Relaxed structures from a DFT study of the reaction OH* → H* + O* on Ru(10-15) precovered with 8.9 O per nm²

They can include metastable forms and reference structures, such as a clean host or a free molecule. Learned potentials proposed many of the starting structures, and made any amorphous part.

A slab (O12Ru80), relaxed in rev-vdW-DF2 with the first 40 atoms held:
92
Lattice="12.5651 0 0 -1.1695 10.7792 0 0 0 22.5" pbc="T T F"
Ru 6.883 0.747 6
Ru 6.591 3.442 6
Ru 6.299 6.136 6
Ru 6.006 8.831 6
Ru 0.308 0.034 6.134
Ru 0.016 2.728 6.134
Ru -0.276 5.423 6.134
Ru -0.569 8.118 6.134
Ru 4.544 1.856 6.804
Ru 4.252 4.551 6.804
Ru 3.96 7.246 6.804
Ru 3.667 9.941 6.804
Ru 10.535 1.143 6.937
Ru 10.242 3.838 6.937
Ru 9.95 6.533 6.937
Ru 9.657 9.227 6.937
Ru 2.498 0.271 7.607
Ru 2.205 2.966 7.607
Ru 1.913 5.661 7.607
Ru 1.621 8.355 7.607
Ru 8.196 2.252 7.741
Ru 7.903 4.947 7.741
Ru 7.611 7.642 7.741
Ru 7.318 10.337 7.741
Ru 0.159 1.381 8.411
Ru -0.134 4.075 8.411
Ru -0.426 6.77 8.411
Ru -0.718 9.465 8.411
Ru 6.149 0.667 8.544
Ru 5.857 3.362 8.544
Ru 5.564 6.057 8.544
Ru 5.272 8.752 8.544
Ru 10.385 2.49 9.214
Ru 10.092 5.185 9.214
Ru 9.8 7.88 9.214
Ru 9.508 10.574 9.214
Ru 3.81 1.777 9.348
Ru 3.518 4.471 9.348
Ru 3.225 7.166 9.348
Ru 2.933 9.861 9.348
Ru 8.372 0.908 10.041
Ru 8.031 3.606 9.991
Ru 7.752 6.301 10.004
Ru 7.466 8.973 9.995
Ru 1.779 0.179 10.122
Ru 1.47 2.892 10.1
Ru 1.204 5.569 10.149
Ru 0.901 8.29 10.141
Ru 5.984 2.025 10.818
Ru 5.681 4.698 10.828
Ru 5.397 7.417 10.829
Ru 5.11 10.097 10.797
Ru 11.952 1.288 10.937
Ru 11.68 4.008 10.934
Ru 11.393 6.695 10.929
Ru 11.107 9.38 10.92
Ru 3.954 0.392 11.603
Ru 3.689 3.126 11.633
Ru 3.357 5.833 11.613
Ru 3.038 8.513 11.62
Ru 8.797 10.538 11.748
Ru 9.646 2.357 11.759
Ru 9.397 5.117 11.836
Ru 9.127 7.788 11.83
Ru 1.578 1.493 12.329
Ru 1.314 4.237 12.423
Ru 1.091 6.92 12.361
Ru 0.805 9.685 12.37
Ru 7.578 0.868 12.509
Ru 7.234 3.477 12.515
Ru 6.923 6.225 12.508
Ru 6.69 8.904 12.541
Ru 12.196 0.048 13.14
Ru 11.844 2.537 13.158
O 9.087 3.616 13.215
Ru 11.643 5.406 13.162
Ru 11.413 8.023 13.165
O 8.585 9.175 13.19
O 2.545 2.923 13.269
O 8.726 6.401 13.27
Ru 5.3 1.913 13.355
Ru 5.075 4.667 13.375
Ru 4.678 7.333 13.366
Ru 4.273 9.996 13.404
O 6.202 10.291 13.908
O 0.161 4.002 14.094
O 0.147 6.823 14.119
O -0.279 9.623 14.056
O 4.9 0.593 14.648
O 5.086 3.288 14.683
O 4.779 5.968 14.722
O 4.058 8.552 14.672
